Relaxed structures from a DFT study of B on Ga's site next to Mg on Ga's site in GaN (P63mc)

They can include metastable forms, forms that only their symmetry keeps from distorting, and reference structures, such as a clean host or a free molecule. Many lattices were held, and may come from another functional. Learned potentials proposed many of the starting structures, and made any amorphous part.

A supercell with the defect (1 B, 34 Ga, 1 Mg and 36 N atoms, charge -1), relaxed in HSE06:
72
Lattice="-7.9599 2.7574 5.1846 7.9599 -2.7574 5.1846 4.7759 8.2721 5.1846" pbc="T T T"
N -0.018 1.827 1.957
Ga 1.602 0.897 2.52
Ga -1.612 0.918 2.602
N 6.342 -1.843 4.542
N 1.58 0.912 4.509
N -3.109 3.643 4.511
N -1.64 0.911 4.56
N 4.779 0.913 4.571
N 0.031 3.671 4.552
N 3.219 3.714 4.569
Ga 4.753 -0.931 5.182
Ga -0.012 1.823 5.18
Ga 3.173 1.845 5.185
Ga 6.391 1.808 5.184
Ga -3.261 1.869 5.178
Ga -1.589 4.573 5.18
Ga 1.61 4.604 5.191
Ga 4.831 4.628 5.191
Ga 3.257 7.36 5.184
N 6.353 7.352 6.865
N 4.743 -0.939 7.147
N -3.191 1.841 7.134
N 0.01 1.815 7.149
N 6.379 1.833 7.134
N -1.583 4.584 7.147
N 1.586 4.606 7.142
N 4.789 4.586 7.136
N 7.96 4.596 7.138
N -0.002 7.378 7.147
N 3.183 7.353 7.134
N 3.156 1.825 7.167
N -4.774 4.601 7.214
Ga 4.805 6.447 7.705
Ga 7.921 6.458 7.694
Ga 1.579 0.85 7.847
Ga -1.604 0.919 7.771
Ga 4.781 0.913 7.785
Ga 7.968 0.908 7.778
Ga -3.2 3.687 7.787
Ga 0.01 3.658 7.781
Ga 3.184 3.686 7.796
Ga 6.374 3.668 7.786
Ga 9.56 3.68 7.775
Ga -4.77 6.424 7.782
Ga -1.589 6.428 7.766
Ga 1.588 6.445 7.781
Ga -0.053 9.218 7.828
N 0.029 3.614 9.738
N 3.172 3.745 9.716
N 6.384 3.676 9.743
N 9.595 3.691 9.736
N -1.578 6.41 9.723
N 4.786 6.449 9.678
N 7.939 6.443 9.671
N 1.552 6.486 9.74
N 1.512 0.589 9.8
N -2.973 9.286 9.818
N -0.243 9.322 9.813
Ga 6.361 7.357 10.344
B -1.631 10.119 10.346
Ga 0.025 1.736 10.37
Mg 3.15 1.78 10.352
Ga 1.596 4.608 10.365
Ga 4.763 4.601 10.356
Ga 7.975 4.615 10.361
Ga 3.188 7.345 10.364
Ga -0.053 7.417 10.371
N 1.593 4.601 12.328
N 4.782 4.615 12.337
N 3.208 7.34 12.337
N 6.362 7.342 12.275
Ga 4.82 6.449 13.011

A supercell with the defect (1 B, 34 Ga, 1 Mg and 36 N atoms, charge -1), relaxed in PBEsol:
72
Lattice="-7.9599 2.7574 5.1846 7.9599 -2.7574 5.1846 4.7759 8.2721 5.1846" pbc="T T T"
N -0.018 1.827 1.956
Ga 1.602 0.896 2.522
Ga -1.611 0.917 2.603
N 6.341 -1.843 4.541
N 1.579 0.913 4.508
N -3.108 3.642 4.51
N -1.641 0.91 4.559
N 4.779 0.913 4.571
N 0.032 3.671 4.551
N 3.219 3.714 4.568
Ga 4.752 -0.932 5.183
Ga -0.013 1.823 5.181
Ga 3.172 1.845 5.187
Ga 6.391 1.807 5.185
Ga -3.262 1.867 5.178
Ga -1.588 4.572 5.181
Ga 1.61 4.604 5.192
Ga 4.83 4.627 5.191
Ga 3.258 7.358 5.183
N 6.353 7.352 6.859
N 4.742 -0.94 7.146
N -3.192 1.842 7.133
N 0.01 1.815 7.148
N 6.379 1.833 7.133
N -1.583 4.583 7.146
N 1.586 4.607 7.141
N 4.79 4.586 7.136
N 7.96 4.596 7.138
N -0.001 7.379 7.146
N 3.184 7.352 7.134
N 3.155 1.825 7.167
N -4.774 4.601 7.212
Ga 4.807 6.447 7.707
Ga 7.919 6.459 7.695
Ga -1.604 0.919 7.771
Ga 1.578 0.851 7.849
Ga 4.783 0.913 7.784
Ga 7.969 0.908 7.778
Ga -3.2 3.687 7.788
Ga 0.01 3.659 7.781
Ga 3.184 3.688 7.796
Ga 6.375 3.668 7.787
Ga 9.56 3.681 7.776
Ga -4.77 6.424 7.783
Ga -1.588 6.428 7.766
Ga 1.589 6.446 7.782
Ga -0.053 9.218 7.831
N 0.03 3.614 9.738
N 3.172 3.747 9.715
N 6.385 3.675 9.744
N 9.596 3.691 9.735
N -1.577 6.409 9.721
N 4.788 6.448 9.677
N 7.939 6.443 9.669
N 1.551 6.488 9.739
N 1.51 0.585 9.8
N -2.969 9.286 9.82
N -0.249 9.325 9.815
Mg 3.147 1.781 10.349
Ga 6.361 7.358 10.345
B -1.632 10.116 10.348
Ga 0.026 1.736 10.369
Ga 1.595 4.61 10.365
Ga 4.764 4.602 10.358
Ga 7.975 4.615 10.362
Ga 3.189 7.343 10.365
Ga -0.053 7.418 10.371
N 1.593 4.601 12.328
N 4.782 4.615 12.336
N 3.209 7.339 12.336
N 6.362 7.342 12.275
Ga 4.82 6.449 13.015

A supercell with the defect (1 B, 34 Ga, 1 Mg and 36 N atoms, charge -1), relaxed in RPBE:
72
Lattice="-7.9599 2.7574 5.1846 7.9599 -2.7574 5.1846 4.7759 8.2721 5.1846" pbc="T T T"
N -0.019 1.827 1.956
Ga 1.603 0.894 2.517
Ga -1.612 0.918 2.603
N 6.342 -1.841 4.541
N 1.579 0.913 4.503
N -3.121 3.651 4.514
N -1.646 0.912 4.561
N 4.777 0.914 4.57
N 0.03 3.671 4.553
N 3.22 3.716 4.566
Ga 4.751 -0.931 5.183
Ga -0.015 1.822 5.181
Ga 3.17 1.846 5.186
Ga 6.392 1.805 5.184
Ga -3.267 1.869 5.176
Ga -1.592 4.572 5.182
Ga 1.61 4.604 5.192
Ga 4.831 4.629 5.19
Ga 3.262 7.358 5.183
N 6.353 7.352 6.851
N 4.741 -0.939 7.147
N -3.191 1.842 7.132
N 0.013 1.814 7.149
N 6.378 1.833 7.133
N -1.583 4.583 7.147
N 1.587 4.607 7.142
N 4.789 4.584 7.137
N 7.961 4.596 7.138
N 0 7.381 7.147
N 3.184 7.352 7.134
N 3.153 1.826 7.166
N -4.775 4.601 7.197
Ga 4.809 6.448 7.705
Ga 7.918 6.46 7.694
Ga -1.604 0.919 7.771
Ga 4.78 0.915 7.784
Ga 7.968 0.908 7.779
Ga -3.202 3.688 7.785
Ga 0.011 3.658 7.781
Ga 3.184 3.686 7.799
Ga 6.375 3.667 7.788
Ga 9.561 3.681 7.777
Ga -4.77 6.423 7.78
Ga -1.588 6.428 7.765
Ga 1.59 6.446 7.783
Ga -0.053 9.218 7.835
Ga 1.58 0.852 7.854
N 0.031 3.611 9.738
N 3.171 3.731 9.722
N 6.386 3.675 9.746
N 9.598 3.692 9.737
N -1.576 6.408 9.721
N 4.787 6.446 9.675
N 7.938 6.444 9.667
N 1.551 6.487 9.741
N 1.522 0.585 9.807
N -2.961 9.29 9.823
N -0.254 9.329 9.818
Mg 3.142 1.779 10.348
Ga 6.361 7.358 10.344
Ga 0.031 1.735 10.369
Ga 1.595 4.609 10.365
Ga 4.762 4.599 10.358
Ga 7.977 4.616 10.362
Ga 3.19 7.343 10.366
Ga -0.053 7.421 10.37
B -1.628 10.117 10.35
N 1.592 4.601 12.328
N 4.781 4.617 12.337
N 3.211 7.338 12.337
N 6.362 7.344 12.273
Ga 4.822 6.449 13.018

A supercell with the defect (1 B, 34 Ga, 1 Mg and 36 N atoms, charge -1), relaxed in r2SCAN:
72
Lattice="-7.9599 2.7574 5.1846 7.9599 -2.7574 5.1846 4.7759 8.2721 5.1846" pbc="T T T"
N -0.017 1.827 1.957
Ga 1.602 0.895 2.522
Ga -1.612 0.917 2.603
N 6.343 -1.843 4.542
N 1.58 0.911 4.509
N -3.116 3.646 4.513
N -1.641 0.911 4.56
N 4.778 0.914 4.569
N 0.03 3.67 4.552
N 3.219 3.714 4.567
Ga 4.753 -0.93 5.182
Ga -0.012 1.823 5.182
Ga 3.173 1.846 5.186
Ga 6.391 1.808 5.184
Ga -3.261 1.868 5.178
Ga -1.59 4.573 5.181
Ga 1.609 4.604 5.191
Ga 4.83 4.629 5.191
Ga 3.257 7.359 5.184
N 6.354 7.354 6.865
N 4.743 -0.939 7.146
N -3.191 1.842 7.133
N 0.011 1.815 7.149
N 6.379 1.833 7.133
N -1.583 4.584 7.146
N 1.587 4.606 7.141
N 4.789 4.587 7.136
N 7.96 4.597 7.138
N -0.001 7.378 7.146
N 3.184 7.353 7.134
N 3.155 1.826 7.165
N -4.775 4.601 7.205
Ga 4.806 6.448 7.707
Ga 7.919 6.459 7.696
Ga -1.604 0.918 7.772
Ga 1.58 0.851 7.848
Ga 4.78 0.913 7.785
Ga 7.968 0.908 7.779
Ga -3.201 3.686 7.786
Ga 0.01 3.658 7.781
Ga 3.184 3.686 7.797
Ga 6.374 3.667 7.787
Ga 9.559 3.681 7.777
Ga -4.771 6.423 7.781
Ga -1.589 6.427 7.766
Ga 1.588 6.445 7.782
Ga -0.051 9.216 7.829
N 0.029 3.613 9.738
N 3.171 3.738 9.718
N 6.385 3.675 9.743
N 9.595 3.69 9.736
N -1.579 6.409 9.721
N 4.786 6.448 9.678
N 7.938 6.443 9.671
N 1.551 6.485 9.74
N 1.518 0.589 9.802
N -2.973 9.285 9.817
N -0.242 9.321 9.812
Ga 6.361 7.358 10.347
B -1.629 10.125 10.344
Ga 0.027 1.737 10.37
Mg 3.149 1.781 10.351
Ga 1.596 4.61 10.366
Ga 4.763 4.601 10.357
Ga 7.976 4.615 10.362
Ga 3.188 7.344 10.365
Ga -0.052 7.418 10.371
N 1.593 4.602 12.328
N 4.782 4.615 12.335
N 3.208 7.339 12.336
N 6.363 7.342 12.277
Ga 4.819 6.448 13.013
